Relaxed point defects in Mg2SnGeP4 (I-4)

Each is one defect in a periodic cell, named by the atoms that it adds and removes. Nearby atoms may have rearranged, and its site needn't be the most stable one. Unless it was free, the lattice is the bulk crystal's, which may come from another functional.

Fe in place of one Sn atom (FeGe6Mg12P24Sn5, charge +1, atomic moments summing to 1 μB), loosely relaxed in r2SCAN:
48
Lattice="2.9134 -8.7402 -5.5427 2.9134 8.7402 -5.5427 8.7402 -2.9134 5.5427" pbc="T T T"
Ge 8.683 0.038 -8.25
Mg 5.803 -2.888 -8.219
Mg 5.841 2.905 -8.216
P 4.265 -4.47 -6.951
P 7.204 -1.149 -6.782
P 4.462 1.128 -6.821
Fe 5.81 -0.018 -5.553
Mg 2.938 2.914 -5.584
Mg 8.697 2.885 -5.558
Sn 5.797 -5.842 -5.516
Mg 2.923 -2.87 -5.509
Mg 8.731 -2.932 -5.549
Sn 5.799 5.865 -5.53
P 4.704 -1.357 -4.272
P 6.912 1.364 -4.31
P 4.417 -7.366 -4.058
P 7.19 -4.293 -4.091
P 13.043 -4.323 -4.118
P 10.358 -1.582 -4.099
P 4.422 4.318 -4.081
Mg 2.925 0.017 -2.862
Mg 8.709 -0.034 -2.895
Ge 5.872 -2.865 -2.793
Ge 5.748 2.862 -2.807
Mg 8.721 5.818 -2.778
Mg 8.738 -5.834 -2.75
Ge 11.715 -2.976 -2.743
P 10.293 -10.112 -1.476
P 1.389 -1.541 -1.509
P 10.25 1.523 -1.531
P 7.167 4.219 -1.505
P 7.198 -7.384 -1.409
P 10.276 -4.272 -1.434
P 4.458 -4.197 -1.447
P 7.194 -1.503 -1.449
P 4.415 1.523 -1.438
Sn 8.786 -8.751 0
Sn 8.724 -2.895 -0.01
Mg 5.785 -0.004 0.047
Sn 8.728 2.878 -0.015
P 7.357 -4.467 1.424
P 10.101 -1.346 1.414
P 10.133 -7.212 1.493
P 4.206 -1.357 1.522
P 7.371 1.37 1.462
Ge 8.731 -5.828 2.747
Ge 8.744 0.008 2.768
Mg 8.751 -2.921 5.515

Cu in place of one Sn atom (CuGe6Mg12P24Sn5, charge -3), loosely relaxed in r2SCAN:
48
Lattice="2.9134 -8.7402 -5.5427 2.9134 8.7402 -5.5427 8.7402 -2.9134 5.5427" pbc="T T T"
Mg 5.841 -0.007 -11.061
Ge 8.701 -0.092 -8.257
Mg 5.89 -2.811 -8.225
Mg 5.767 2.806 -8.198
P 4.284 -4.45 -6.984
P 7.275 -1.211 -6.869
P 4.361 1.227 -6.836
Mg 8.664 -2.841 -5.608
Mg 2.973 2.872 -5.592
Sn 5.825 -5.842 -5.537
Mg 2.969 -2.851 -5.475
Cu 5.83 0.004 -5.547
Sn 11.63 0.009 -5.527
Mg 8.671 2.828 -5.488
Sn 5.839 5.792 -5.533
P 4.611 -1.453 -4.233
P 7.041 1.445 -4.217
P 4.477 -7.38 -4.062
P 7.189 -4.288 -4.1
P 13.004 -4.259 -4.056
P 10.265 -1.543 -4.098
P 4.44 4.306 -4.059
Ge 5.738 -2.893 -2.852
Mg 3.015 -0.067 -2.872
Mg 8.642 0.056 -2.871
Mg 8.737 -5.826 -2.783
Ge 5.895 2.872 -2.848
Ge 11.665 2.901 -2.768
Mg 8.734 5.812 -2.773
Ge 11.688 -2.819 -2.694
P 7.203 -7.383 -1.466
P 10.284 -4.285 -1.457
P 7.188 -1.585 -1.49
P 1.399 -1.548 -1.458
P 10.27 1.538 -1.46
P 4.452 1.571 -1.481
P 10.284 -10.099 -1.441
P 4.46 -4.309 -1.443
P 7.176 4.285 -1.432
Mg 5.829 -0.006 -0.058
Sn 8.735 -2.918 -0.023
Sn 8.758 2.948 -0.002
P 7.378 -4.48 1.439
P 4.304 -1.373 1.427
P 10.112 -1.377 1.446
P 7.388 1.362 1.427
P 10.13 -7.215 1.469
Ge 8.757 -0.002 2.77

Cu in place of one Sn atom (CuGe6Mg12P24Sn5, charge -1, atomic moments summing to 1.2 μB), loosely relaxed in r2SCAN:
48
Lattice="2.9134 -8.7402 -5.5427 2.9134 8.7402 -5.5427 8.7402 -2.9134 5.5427" pbc="T T T"
Mg 5.834 -2.874 -8.28
Ge 8.663 -0.03 -8.254
Mg 5.814 2.846 -8.221
P 4.282 -4.472 -6.995
P 7.194 -1.237 -6.898
P 4.397 1.162 -6.886
Mg 8.665 -2.842 -5.563
Mg 2.98 2.859 -5.581
Sn 5.826 -5.83 -5.538
Mg 2.958 -2.893 -5.513
Cu 5.84 0.049 -5.495
Sn 11.661 -0.002 -5.533
Mg 8.7 2.852 -5.488
Sn 5.825 5.826 -5.539
P 4.599 -1.477 -4.234
P 7.03 1.462 -4.179
P 4.454 -7.367 -4.083
P 7.194 -4.286 -4.088
P 13.015 -4.293 -4.113
P 10.296 -1.544 -4.087
P 4.455 4.293 -4.086
Mg 3.011 -0.013 -2.863
Mg 8.731 -5.843 -2.77
Ge 5.808 -2.877 -2.817
Mg 8.692 0.047 -2.844
Ge 5.859 2.901 -2.801
Mg 8.735 5.822 -2.773
Ge 11.688 -2.914 -2.749
P 10.29 -10.1 -1.461
P 10.281 -4.294 -1.455
P 1.412 -1.537 -1.491
P 7.195 -1.546 -1.46
P 10.292 1.539 -1.466
P 4.461 1.564 -1.455
P 7.186 -7.394 -1.438
P 4.467 -4.265 -1.44
P 7.171 4.302 -1.437
Sn 8.739 -2.917 -0.019
Mg 0.016 -0.005 -0.014
Mg 5.805 -0.007 0.002
Sn 8.735 2.919 -0.017
P 7.381 -4.469 1.441
P 10.118 -1.378 1.43
P 7.384 1.362 1.44
P 10.135 -7.22 1.48
P 4.243 -1.364 1.482
Ge 8.757 -5.831 2.765
Ge 8.757 -0.007 2.756

Cu in place of one Sn atom (CuGe6Mg12P24Sn5, charge +1, atomic moments summing to 1.1 μB), loosely relaxed in r2SCAN:
48
Lattice="2.9134 -8.7402 -5.5427 2.9134 8.7402 -5.5427 8.7402 -2.9134 5.5427" pbc="T T T"
Mg 5.827 -2.933 -8.359
Ge 8.69 -0.002 -8.299
P 4.384 1.271 -7.128
P 7.285 -1.287 -6.988
P 4.308 -4.383 -6.914
Cu 5.662 -0.141 -5.972
Mg 8.727 -2.981 -5.714
Mg 3.118 -2.621 -5.506
Sn 5.824 5.816 -5.49
Sn 5.785 -5.732 -5.409
P 10.314 -1.572 -4.27
P 13 -4.334 -4.18
P 4.434 4.184 -4.151
P 4.431 -7.348 -4.059
P 7.23 -4.19 -4.041
P 6.403 0.67 -3.976
P 4.89 -1.027 -3.898
Ge 11.662 -2.907 -2.874
Mg 8.706 -0.141 -2.918
Mg 2.896 -5.75 -2.802
Ge 5.624 2.696 -2.775
Ge 11.665 2.881 -2.786
Mg 8.777 -5.786 -2.737
Ge 5.956 -2.78 -2.668
Mg 8.717 5.818 -2.731
Mg 2.867 0.037 -2.623
P 10.234 1.458 -1.601
P 7.152 4.08 -1.607
P 10.316 -10.073 -1.472
P 7.21 -7.393 -1.466
P 4.457 -4.175 -1.491
P 10.328 -4.209 -1.438
P 1.347 -1.601 -1.412
P 7.296 -1.497 -1.294
P 4.344 1.545 -1.242
Mg 6.02 -5.642 -0.197
Mg 11.667 -0.074 -0.136
Sn 8.733 2.831 -0.072
Mg 11.648 -11.639 -0.001
Sn 8.824 -8.682 -0.024
Sn 8.833 -2.883 0.096
Mg 5.826 0.006 0.11
P 10.194 -7.059 1.379
P 7.401 -4.424 1.495
P 4.251 -1.383 1.508
P 10.19 -1.316 1.515
P 7.404 1.393 1.494
Ge 8.788 0.06 2.812

Cu in place of one Sn atom (CuGe6Mg12P24Sn5, charge +3, atomic moments summing to 1.1 μB), loosely relaxed in r2SCAN:
48
Lattice="2.9134 -8.7402 -5.5427 2.9134 8.7402 -5.5427 8.7402 -2.9134 5.5427" pbc="T T T"
Mg 5.8 2.797 -8.183
Mg 5.684 -2.863 -8.066
P 4.191 -4.469 -6.829
P 7.562 -1.263 -6.787
P 4.253 1.246 -6.781
Cu 5.751 -0.161 -5.931
P 8.057 0.462 -5.475
Sn 5.728 -5.85 -5.434
Mg 8.764 -3.057 -5.357
Sn 11.743 -0.135 -5.399
Mg 2.915 -2.844 -5.341
P 4.669 -1.298 -4.307
P 4.373 4.443 -4.07
P 4.398 -7.461 -4.043
P 7.122 -4.357 -3.962
P 13.029 -4.306 -4.011
P 10.367 -1.682 -4.015
Ge 5.849 -8.872 -2.938
Ge 5.791 -2.758 -2.876
Mg 8.799 -0.071 -2.893
Mg 2.95 0.047 -2.944
Ge 11.591 2.925 -2.768
Mg 8.735 -5.761 -2.6
Ge 11.686 -2.974 -2.632
Ge 5.487 3.328 -2.44
P 4.34 -4.126 -1.59
P 1.346 -1.476 -1.562
P 7.186 -1.467 -1.523
P 10.157 1.586 -1.492
P 10.255 -10.128 -1.446
P 4.389 1.617 -1.436
P 7.244 4.29 -1.43
P 10.259 -4.256 -1.29
P 6.945 -7.658 -1.2
Mg 5.941 -5.477 -0.32
Sn 2.853 -2.804 -0.071
Mg 5.883 0.102 -0.059
Sn 8.7 -2.792 0.013
Mg 11.571 0.06 -0.026
Mg 11.609 5.767 -0.018
Sn 8.703 2.873 0.138
P 4.35 -1.366 1.313
P 7.349 -4.431 1.419
P 10.053 -1.275 1.476
P 10.079 -7.245 1.571
P 7.281 1.386 1.595
Mg 5.814 -2.878 2.723
Ge 8.71 0.023 2.854

Cu in place of one Sn atom (CuGe6Mg12P24Sn5, charge -2, atomic moments summing to 0.6 μB), loosely relaxed in r2SCAN:
48
Lattice="2.9134 -8.7402 -5.5427 2.9134 8.7402 -5.5427 8.7402 -2.9134 5.5427" pbc="T T T"
Mg 5.857 -2.843 -8.253
Ge 8.707 -0.047 -8.281
Mg 5.816 2.821 -8.223
P 4.274 -4.452 -6.989
P 7.22 -1.173 -6.92
P 4.409 1.188 -6.882
Sn 5.832 -5.825 -5.553
Mg 8.642 -2.815 -5.584
Mg 2.99 2.843 -5.562
Mg 2.928 -8.743 -5.533
Mg 2.954 -2.872 -5.473
Cu 5.84 0.005 -5.498
Sn 11.65 0.006 -5.531
Mg 8.696 2.851 -5.495
Sn 5.836 5.796 -5.533
P 4.576 -1.458 -4.221
P 7.058 1.477 -4.217
P 4.484 -7.367 -4.092
P 7.177 -4.266 -4.101
P 13.01 -4.281 -4.09
P 10.284 -1.538 -4.086
P 4.454 4.293 -4.058
Mg 8.657 0.056 -2.86
Mg 8.73 -5.819 -2.789
Ge 5.752 -2.871 -2.834
Mg 2.99 -0.065 -2.848
Ge 5.883 2.87 -2.82
Ge 11.665 2.893 -2.763
Mg 8.737 5.809 -2.767
Ge 11.689 -2.882 -2.725
P 7.207 -7.381 -1.459
P 10.279 -4.291 -1.453
P 1.39 -1.559 -1.451
P 7.193 -1.568 -1.48
P 10.281 1.521 -1.453
P 4.451 1.562 -1.473
P 10.288 -10.098 -1.45
P 4.472 -4.289 -1.444
P 7.162 4.296 -1.426
Sn 8.732 -2.919 -0.019
Mg 5.819 -0.009 -0.036
Sn 8.742 2.927 -0.008
P 7.383 -4.48 1.447
P 4.287 -1.377 1.449
P 10.111 -1.386 1.447
P 7.377 1.362 1.433
P 10.132 -7.226 1.484
Ge 8.753 0 2.761

Cu in place of one Sn atom (CuGe6Mg12P24Sn5, atomic moments summing to 1.7 μB), loosely relaxed in r2SCAN:
48
Lattice="2.9134 -8.7402 -5.5427 2.9134 8.7402 -5.5427 8.7402 -2.9134 5.5427" pbc="T T T"
Mg 5.832 -2.873 -8.255
Ge 8.701 -0.009 -8.269
Mg 5.823 2.872 -8.25
P 4.283 -4.46 -6.97
P 7.268 -1.227 -6.883
P 4.397 1.21 -6.897
Mg 8.713 -2.891 -5.566
Cu 5.821 -0.013 -5.552
Mg 2.947 2.884 -5.585
Sn 5.823 -5.829 -5.527
Mg 2.957 -2.863 -5.501
Mg 8.686 2.858 -5.532
P 4.638 -1.425 -4.184
P 7.003 1.42 -4.205
P 4.457 -7.372 -4.079
P 7.199 -4.283 -4.088
P 13.032 -4.294 -4.109
P 10.317 -1.558 -4.097
P 4.441 4.302 -4.091
Mg 8.693 -0.007 -2.85
Mg 8.744 -5.83 -2.755
Ge 5.839 -2.882 -2.79
Mg 2.957 -0.008 -2.834
Ge 5.803 2.879 -2.809
Mg 8.735 5.823 -2.779
Ge 11.701 -2.922 -2.744
P 10.292 -10.098 -1.465
P 4.456 -4.253 -1.454
P 1.388 -1.55 -1.485
P 10.263 1.534 -1.494
P 7.177 4.253 -1.479
P 7.198 -7.386 -1.435
P 10.291 -4.272 -1.439
P 7.2 -1.543 -1.441
P 4.441 1.546 -1.446
Sn 8.761 -8.743 0.005
Sn 2.907 -2.905 0.001
Sn 8.734 -2.916 0.002
Mg 0.014 0.001 -0.017
Mg 5.809 -0.001 0.013
Sn 8.737 2.909 -0.006
P 7.363 -4.481 1.437
P 10.111 -1.366 1.436
P 10.133 -7.205 1.471
P 4.248 -1.367 1.477
P 7.379 1.372 1.453
Ge 8.742 -5.838 2.757
Ge 8.752 0.009 2.767

Cu in place of one Sn atom (CuGe6Mg12P24Sn5, charge +2, atomic moments summing to 0.6 μB), loosely relaxed in r2SCAN:
48
Lattice="2.9134 -8.7402 -5.5427 2.9134 8.7402 -5.5427 8.7402 -2.9134 5.5427" pbc="T T T"
Mg 5.752 2.809 -8.207
Mg 5.71 -2.811 -8.036
P 4.207 -4.46 -6.843
P 4.303 1.274 -6.811
P 7.578 -1.267 -6.731
Cu 5.732 -0.184 -5.919
P 7.986 0.571 -5.477
Sn 5.732 -5.847 -5.433
Mg 2.931 -2.823 -5.352
Sn 11.74 -0.14 -5.405
Mg 8.781 -3.036 -5.347
P 4.673 -1.315 -4.271
P 4.361 4.451 -4.063
P 4.4 -7.449 -4.038
P 7.14 -4.372 -3.961
P 13.026 -4.305 -4.006
P 10.378 -1.672 -3.994
Mg 8.761 -0.06 -2.961
Ge 5.825 -8.871 -2.902
Ge 5.785 -2.792 -2.877
Mg 2.964 0.047 -2.945
Ge 11.586 2.92 -2.79
Mg 8.715 -5.792 -2.578
Ge 11.703 -2.951 -2.607
Ge 5.492 3.337 -2.441
P 4.337 -4.156 -1.585
P 1.343 -1.483 -1.565
P 7.185 -1.477 -1.534
P 10.156 1.569 -1.51
P 10.276 -10.133 -1.441
P 4.398 1.62 -1.438
P 7.251 4.293 -1.422
P 10.259 -4.263 -1.313
P 6.969 -7.674 -1.186
Mg 5.884 -5.538 -0.28
Sn 2.857 -2.817 -0.077
Mg 11.59 0.035 -0.052
Mg 5.878 0.082 -0.06
Sn 8.702 -2.805 0.002
Mg 11.619 5.765 -0.006
Sn 8.719 2.864 0.135
P 4.328 -1.362 1.327
P 7.331 -4.428 1.409
P 10.081 -7.217 1.527
P 10.064 -1.28 1.463
P 7.284 1.378 1.589
Mg 5.816 -2.866 2.725
Ge 8.721 0.02 2.845
